Relaxed surfaces of GeTeAl2 (I-42d)

Miller indices refer to the conventional cell with roughly a = 6.0 Å, c = 11.8 Å. A slab's termination, or an adsorbate's site, needn't be the most stable one. Unless it was free, the lattice is the bulk crystal's, which may come from another functional.

A (110) slab (12 Al, 6 Ge and 6 Te atoms), relaxed in r2SCAN+rVV10:
24
Lattice="7.3025 0 0 -2.4328 6.8854 0 0 0 25.1646" pbc="T T F"
Ge -1.146 3.259 6.885
Te 3.667 0.045 7.217
Al -0.952 5.509 7.758
Al 3.988 2.687 7.905
Al -0.005 2.806 9.047
Te 7.237 0.064 9.421
Ge 2.314 3.526 9.453
Al 2.246 5.972 9.549
Al 3.435 2.51 11.399
Ge 3.594 0.068 11.512
Te 6.008 3.489 11.464
Al -1.164 6.219 11.735
Al 2.487 6.219 13.43
Ge 7.245 0.068 13.653
Te 2.357 3.489 13.701
Al -0.216 2.51 13.765
Al -1.405 5.972 15.616
Te 3.586 0.064 15.743
Ge 5.965 3.526 15.712
Al 3.646 2.806 16.117
Al 0.337 2.687 17.259
Al 2.699 5.509 17.407
Te 0.016 0.045 17.948
Ge 2.505 3.259 18.28

A (102) slab (20 Al, 10 Ge and 10 Te atoms), relaxed in r2SCAN+rVV10:
40
Lattice="5.9633 0 0 0 16.8651 0 0 0 23.0553" pbc="T T F"
Ge 3.255 6.401 6.923
Ge 3.101 10.602 6.892
Te 2.997 2.145 7.223
Te 2.943 14.755 7.21
Al 2.108 8.501 7.652
Al 1.938 4.581 7.775
Al 1.713 12.339 7.89
Al 1.628 0.006 7.997
Al 4.275 10.7 9.054
Al 4.025 6.392 9.289
Te 5.866 8.444 9.346
Ge 5.796 12.605 9.402
Al 4.576 14.713 9.383
Te 5.838 4.25 9.458
Ge 5.75 16.858 9.508
Al 4.345 1.982 9.617
Al 1.357 0.158 11.423
Al 1.66 4.216 11.528
Ge 2.884 6.339 11.474
Te 2.876 10.548 11.509
Al 1.079 12.648 11.528
Te 2.876 14.749 11.546
Ge 2.884 2.092 11.581
Al 1.357 8.273 11.632
Al 4.345 6.45 13.438
Ge 5.75 8.439 13.548
Te 5.838 4.181 13.598
Al 4.576 10.583 13.673
Ge 5.796 12.692 13.653
Te 5.866 16.853 13.709
Al 4.025 2.04 13.766
Al 4.275 14.597 14.002
Al 1.628 8.425 15.058
Al 1.713 12.957 15.166
Al 1.938 3.85 15.28
Al 2.108 16.795 15.403
Te 2.997 6.287 15.832
Te 2.943 10.542 15.845
Ge 3.255 2.031 16.132
Ge 3.101 14.695 16.164

A (101) slab (12 Al, 6 Ge and 6 Te atoms), relaxed in r2SCAN+rVV10 with the first 10 atoms held:
24
Lattice="5.9633 0 0 -2.9817 6.6661 0 0 0 29.3645" pbc="T T F"
Te 0 1.333 11.567
Al 1.491 5.884 12.464
Ge 2.982 3.999 12.901
Al 1.747 1.999 13.567
Ge 0 6.665 14.234
Al -1.491 4.78 14.671
Te 0 2.665 15.568
Al 4.216 0.665 16.234
Te 2.982 5.331 16.901
Al 1.491 3.217 17.797
Ge -2.62 6.655 7.09
Al 4.586 1.428 7.848
Al 2.132 5.027 8.466
Ge 2.86 2.721 8.903
Al 1.368 0.767 9.274
Te 0.01 5.354 10.158
Al 4.208 3.315 10.918
Ge 3.02 1.362 18.23
Al -1.25 6.079 18.987
Ge -0.087 3.982 19.516
Al 4.465 2.032 20.133
Te 0.102 0.037 21.031
Al 1.81 4.386 20.962
Te 3.102 2.653 22.294

A (211) slab (16 Al, 8 Ge and 8 Te atoms), relaxed in r2SCAN+rVV10 with the first 13 atoms held:
32
Lattice="7.3025 0 0 -0.0021 11.1557 0 0 0 24.1211" pbc="T T F"
Al 0.103 6.966 10.17
Te 1.216 2.39 10.383
Al 5.98 3.256 10.933
Te -0.002 9.562 11.034
Al 4.761 10.564 11.247
Ge 6.084 5.578 11.685
Al 3.754 6.306 11.786
Ge 4.868 1.593 12.335
Al 2.538 2.185 12.772
Te 3.649 8.765 12.986
Al 1.11 9.63 13.535
Te 2.433 4.781 13.636
Al 7.196 5.783 13.85
Ge 7.166 10.455 6.943
Te 6.384 7.841 7.713
Al 5.25 0.416 8.034
Te 5.133 3.142 8.264
Al 3.971 8.127 8.69
Ge 3.45 10.424 9.135
Al 1.095 11.029 9.073
Al 2.92 4.089 9.268
Ge 2.477 6.421 9.632
Ge 1.248 0.809 14.38
Al 6.197 1.56 14.452
Ge 7.155 8.018 14.934
Te 6.31 3.974 15.65
Al 4.76 8.445 15.592
Al 2.959 1.802 15.9
Al 3.705 4.498 16.081
Al 1.721 7.413 16.342
Te 4.922 0.02 16.356
Ge 3.793 6.784 17.32
